Relaxed structures: P21/m NbSe3(001) on I4/mmm In(001)

3 cells of NbSe3(001) on 10 of In(001), with [010] along [130]; the film is strained by +3.7% and −0.3% in the plane and −0.3% along its normal. The learned potential PET-MAD placed the film on the substrate, for up to three pairs of terminations. DFT then relaxed up to 6 Å on each side of the interface, with the rest of the substrate held and the rest of the film rigid, and the same atoms of each slab alone.

The interface (50 In, 18 Nb and 54 Se atoms), relaxed in r2SCAN+rVV10:
122
Lattice="3.307 9.921 0 -9.921 3.307 0 0 0 38.4" pbc="T T F"
In -9.92 3.306 6.853
In -6.613 3.306 6.853
In -3.306 3.306 6.853
In 0.001 3.306 6.853
In -6.613 6.613 6.853
In -3.306 6.613 6.853
In 0.001 6.613 6.853
In -6.613 9.92 6.853
In -3.306 9.92 6.853
In 0.001 9.92 6.853
In -1.652 1.648 9.21
In -8.266 4.955 9.21
In -4.959 4.955 9.21
In -1.652 4.955 9.21
In -8.266 8.262 9.21
In -4.959 8.262 9.21
In -1.652 8.262 9.21
In 1.654 8.262 9.21
In -4.959 11.569 9.21
In -1.652 11.569 9.21
In 0 0 11.567
In -6.614 3.307 11.567
In -3.307 3.307 11.567
In 0 3.307 11.567
In -6.614 6.614 11.567
In -3.307 6.614 11.567
In 0 6.614 11.567
In -6.614 9.921 11.567
In -3.307 9.921 11.567
In 0 9.921 11.567
In -5.058 8.375 13.735
In -1.53 1.643 13.82
In -8.209 4.896 13.927
In -4.925 4.922 13.942
In 1.578 4.908 13.884
In 1.646 8.215 13.865
In -1.709 11.495 13.911
In -5.002 11.629 13.947
In -1.676 5.051 14.061
In -1.757 8.239 14.06
In -3.223 3.084 16.1
In 0.036 9.782 16.169
In -3.867 7.007 16.255
In -6.708 9.769 16.285
In -0.058 3.002 16.442
In -6.537 3.326 16.423
In -6.875 6.572 16.37
In -3.507 10.091 16.406
In 0.009 6.368 16.512
In 3.164 9.683 16.482
Se -2.172 6.561 18.548
Se -1.215 9.926 18.674
Se -3.534 3.353 18.832
Se -0.378 2.312 19.279
Se 0.78 5.588 19.295
Se 1.859 8.919 19.266
Se -8.063 3.044 19.359
Se -6.918 6.332 19.391
Se -5.821 9.642 19.36
Nb -2.672 1.232 20.1
Nb -1.544 4.563 20.094
Nb -0.432 7.836 20.06
Nb -8.349 4.979 21.163
Nb -7.225 8.286 21.171
Nb -6.15 11.578 21.158
Se -7.02 2.698 21.586
Se -5.905 5.997 21.643
Se -4.795 9.313 21.608
Se -1.911 6.516 21.743
Se -2.992 3.196 21.795
Se -0.811 9.795 21.758
Se -0.714 0.593 21.968
Se 0.396 3.903 21.974
Se 1.494 7.204 21.97
Se -8.311 4.971 23.93
Se -7.209 8.278 23.93
Se -6.107 11.585 23.93
Se -6.086 2.409 24.207
Se -4.983 5.716 24.207
Se -3.881 9.023 24.207
Se -2.019 2.858 24.261
Se -0.917 6.165 24.261
Se 0.186 9.472 24.261
Nb -0.689 0.585 24.697
Nb 0.413 3.892 24.697
Nb 1.516 7.199 24.697
Nb -6.339 4.324 25.981
Nb -5.237 7.631 25.981
Nb -4.135 10.938 25.981
Se -0.967 2.51 26.478
Se 0.135 5.817 26.478
Se 1.237 9.124 26.478
Se -8.697 3.273 26.608
Se -7.595 6.58 26.608
Se -6.493 9.887 26.608
Se -5.235 2.142 27.001
Se -4.133 5.449 27.001
Se -3.03 8.756 27.001
Se -6.495 4.393 28.825
Se -5.392 7.7 28.825
Se -4.29 11.007 28.825
Se 0.031 0.368 29.043
Se 1.133 3.675 29.043
Se 2.235 6.982 29.043
Se -2.966 3.219 29.324
Se -1.863 6.526 29.324
Se -0.761 9.833 29.324
Nb -5.398 2.191 29.72
Nb -4.295 5.498 29.72
Nb -3.193 8.805 29.72
Nb -8.285 4.982 30.686
Nb -7.183 8.289 30.686
Nb -6.081 11.596 30.686
Se -3.873 3.518 31.447
Se -2.771 6.824 31.447
Se -1.669 10.131 31.447
Se -0.59 0.579 31.512
Se 0.513 3.886 31.512
Se 1.615 7.193 31.512
Se -7.241 2.792 31.703
Se -6.138 6.098 31.703
Se -5.036 9.405 31.703

The strained slab of P21/m NbSe3(001) alone (18 Nb and 54 Se atoms), relaxed in r2SCAN+rVV10:
72
Lattice="3.307 9.921 0 -9.921 3.307 0 0 0 26.88" pbc="T T F"
Se -3.405 3.325 6.924
Se -2.302 6.632 6.924
Se -1.2 9.939 6.924
Se -0.41 2.325 7.513
Se 0.692 5.631 7.513
Se 1.795 8.939 7.513
Se -8.186 3.079 7.631
Se -7.083 6.386 7.631
Se -5.981 9.693 7.631
Nb -2.724 1.26 8.292
Nb -1.622 4.567 8.292
Nb -0.519 7.873 8.292
Nb -8.443 5.003 9.41
Nb -7.341 8.31 9.41
Nb -6.239 11.617 9.41
Se -7.111 2.723 9.778
Se -6.008 6.03 9.778
Se -4.906 9.337 9.778
Se -3.042 3.199 10.04
Se -1.94 6.506 10.04
Se -0.837 9.813 10.04
Se -0.79 0.614 10.236
Se 0.312 3.921 10.236
Se 1.414 7.228 10.236
Se -8.358 4.979 12.176
Se -7.256 8.286 12.176
Se -6.153 11.593 12.176
Se -6.132 2.417 12.453
Se -2.066 2.866 12.508
Se -5.03 5.724 12.453
Se -0.963 6.173 12.508
Se -3.928 9.031 12.453
Se 0.139 9.48 12.508
Nb -0.736 0.593 12.943
Nb 0.367 3.9 12.943
Nb 1.469 7.207 12.943
Nb -6.386 4.332 14.227
Nb -5.284 7.639 14.227
Nb -4.181 10.946 14.227
Se -1.014 2.518 14.724
Se 0.088 5.825 14.724
Se 1.191 9.132 14.724
Se -8.744 3.281 14.854
Se -7.642 6.588 14.854
Se -6.539 9.895 14.854
Se -5.282 2.15 15.247
Se -4.179 5.457 15.247
Se -3.077 8.764 15.247
Se -6.541 4.401 17.072
Se -5.439 7.708 17.072
Se -4.337 11.015 17.072
Se -0.016 0.376 17.29
Se 1.086 3.683 17.29
Se 2.189 6.99 17.29
Se -3.012 3.227 17.57
Se -1.91 6.534 17.57
Se -0.807 9.841 17.57
Nb -5.444 2.199 17.967
Nb -4.342 5.506 17.967
Nb -3.24 8.813 17.967
Nb -8.332 4.99 18.933
Nb -7.23 8.297 18.933
Nb -6.127 11.604 18.933
Se -3.92 3.526 19.694
Se -2.818 6.832 19.694
Se -1.715 10.139 19.694
Se -0.636 0.587 19.758
Se 0.466 3.894 19.758
Se 1.568 7.201 19.758
Se -7.287 2.8 19.95
Se -6.185 6.106 19.95
Se -5.083 9.413 19.95

The interface (50 In, 18 Nb and 54 Se atoms), relaxed in r2SCAN+rVV10:
122
Lattice="3.307 9.921 0 -9.921 3.307 0 0 0 38.4" pbc="T T F"
In -9.92 3.306 6.505
In -6.613 3.306 6.505
In -3.306 3.306 6.505
In 0.001 3.306 6.505
In -6.613 6.613 6.505
In -3.306 6.613 6.505
In 0.001 6.613 6.505
In -6.613 9.92 6.505
In -3.306 9.92 6.505
In 0.001 9.92 6.505
In -1.652 1.648 8.862
In -8.266 4.955 8.862
In -4.959 4.955 8.862
In -1.652 4.955 8.862
In -8.266 8.262 8.862
In -4.959 8.262 8.862
In -1.652 8.262 8.862
In 1.654 8.262 8.862
In -4.959 11.569 8.862
In -1.652 11.569 8.862
In 0 0 11.219
In -6.614 3.307 11.219
In -3.307 3.307 11.219
In 0 3.307 11.219
In -6.614 6.614 11.219
In -3.307 6.614 11.219
In 0 6.614 11.219
In -6.614 9.921 11.219
In -3.307 9.921 11.219
In 0 9.921 11.219
In 1.561 4.936 13.458
In -1.681 8.184 13.492
In 1.592 8.343 13.458
In -1.615 11.509 13.494
In -1.626 1.701 13.565
In -1.725 4.901 13.598
In -8.251 4.95 13.638
In -4.953 5.121 13.579
In -5.002 8.424 13.635
In -5.022 11.593 13.707
In -6.357 3.2 15.651
In -0.223 6.582 15.943
In 0.066 9.866 15.899
In -7.063 10.039 15.866
In 0.073 3.325 16.017
In -6.625 6.84 15.955
In -0.061 0.074 16.074
In -3.026 9.539 16.068
In -3.293 3.12 16.194
In -3.416 6.359 16.194
Se -5.05 10.145 17.901
Se -7.502 3.594 18.063
Se -4.523 2.603 18.932
Se -3.545 5.989 18.97
Se -6.795 7.073 18.984
Se -2.271 9.267 18.969
Se -1.176 3.358 19.138
Se 1.129 9.935 19.142
Se -0.017 6.65 19.151
Nb -3.57 11.49 19.642
Nb -5.812 4.693 19.838
Nb -4.573 8.391 19.817
Nb -2.709 1.982 20.871
Nb -1.626 5.364 20.855
Nb -0.457 8.666 20.883
Se -5.247 10.275 21.242
Se -0.314 3.087 21.311
Se -7.439 3.59 21.281
Se 0.794 6.362 21.35
Se 1.963 9.671 21.341
Se -6.125 6.859 21.384
Se -3.85 4.227 21.696
Se -2.733 7.591 21.7
Se -1.657 10.865 21.691
Se -2.541 1.972 23.601
Se -1.439 5.279 23.601
Se -0.336 8.585 23.601
Se -5.987 3.135 23.997
Se -4.884 6.442 23.997
Se -3.782 9.749 23.997
Se -8.166 5.727 24.121
Se -7.063 9.034 24.121
Se -5.961 12.341 24.121
Nb -3.624 4.196 24.624
Nb -2.522 7.503 24.624
Nb -1.419 10.81 24.624
Nb -7.884 3.79 25.902
Nb -6.782 7.097 25.902
Nb -5.679 10.404 25.902
Se 0.715 2.775 26.332
Se 1.818 6.082 26.332
Se 2.92 9.389 26.332
Se -3.372 2.261 26.399
Se -2.27 5.568 26.399
Se -1.167 8.875 26.399
Se -5.593 4.848 26.67
Se -4.491 8.155 26.67
Se -3.388 11.462 26.67
Se -7.946 3.805 28.612
Se -6.844 7.112 28.612
Se -5.742 10.419 28.612
Se -0.31 3.106 28.791
Se 0.792 6.412 28.791
Se 1.895 9.72 28.791
Se -4.346 2.606 29.056
Se -3.243 5.913 29.056
Se -2.141 9.22 29.056
Nb -5.674 4.886 29.424
Nb -4.572 8.193 29.424
Nb -3.47 11.5 29.424
Nb 0.021 1.159 30.519
Nb 1.123 4.466 30.519
Nb 2.225 7.773 30.519
Se -5.416 2.963 31.206
Se -4.314 6.27 31.206
Se -3.212 9.577 31.206
Se -7.58 5.524 31.308
Se -6.478 8.832 31.308
Se -5.375 12.139 31.308
Se -0.601 3.207 31.929
Se 0.502 6.514 31.929
Se 1.604 9.821 31.929

The strained slab of P21/m NbSe3(001) alone (18 Nb and 54 Se atoms), relaxed in r2SCAN+rVV10:
72
Lattice="3.307 9.921 0 -9.921 3.307 0 0 0 28" pbc="T T F"
Se -5.022 10.154 7.056
Se -3.445 5.98 7.937
Se -4.576 2.612 7.956
Se -7.881 3.74 8.043
Se -2.201 9.204 8
Se -6.777 7.092 8.064
Se -1.238 3.367 8.199
Se -0.026 6.641 8.214
Se 1.073 9.946 8.213
Nb -5.556 4.831 8.844
Nb -4.532 8.316 8.787
Nb -3.538 11.316 8.765
Nb -2.742 1.982 9.921
Nb -1.609 5.378 9.919
Nb -0.449 8.618 9.95
Se -0.326 3.065 10.313
Se 0.861 6.319 10.338
Se 1.979 9.671 10.337
Se -7.255 3.507 10.393
Se -6.125 6.875 10.419
Se -5.102 10.168 10.4
Se -3.827 4.233 10.798
Se -2.712 7.569 10.782
Se -1.633 10.814 10.784
Se -2.548 1.963 12.652
Se -1.446 5.27 12.652
Se -0.344 8.577 12.652
Se -5.994 3.127 13.048
Se -4.892 6.434 13.048
Se -3.789 9.741 13.048
Se -8.173 5.718 13.172
Se -7.071 9.025 13.172
Se -5.968 12.332 13.172
Nb -3.631 4.188 13.675
Nb -2.529 7.495 13.675
Nb -1.427 10.802 13.675
Nb -7.891 3.781 14.953
Nb -6.789 7.088 14.953
Nb -5.687 10.395 14.953
Se -3.379 2.253 15.45
Se 0.708 2.766 15.383
Se -2.277 5.56 15.45
Se 1.81 6.073 15.383
Se -1.175 8.867 15.45
Se 2.913 9.38 15.383
Se -5.6 4.839 15.721
Se -4.498 8.146 15.721
Se -3.395 11.453 15.721
Se -7.954 3.797 17.663
Se -6.851 7.104 17.663
Se -5.749 10.411 17.663
Se -0.317 3.097 17.842
Se 0.785 6.404 17.842
Se 1.887 9.711 17.842
Se -4.353 2.598 18.107
Se -3.251 5.905 18.107
Se -2.148 9.212 18.107
Nb -5.681 4.877 18.475
Nb -4.579 8.184 18.475
Nb -3.477 11.491 18.475
Nb 0.013 1.151 19.57
Nb 1.116 4.457 19.57
Nb 2.218 7.764 19.57
Se -5.424 2.954 20.258
Se -4.321 6.261 20.258
Se -3.219 9.568 20.258
Se -7.587 5.516 20.359
Se -6.485 8.823 20.359
Se -5.383 12.13 20.359
Se -0.608 3.198 20.98
Se 0.494 6.505 20.98
Se 1.597 9.812 20.98
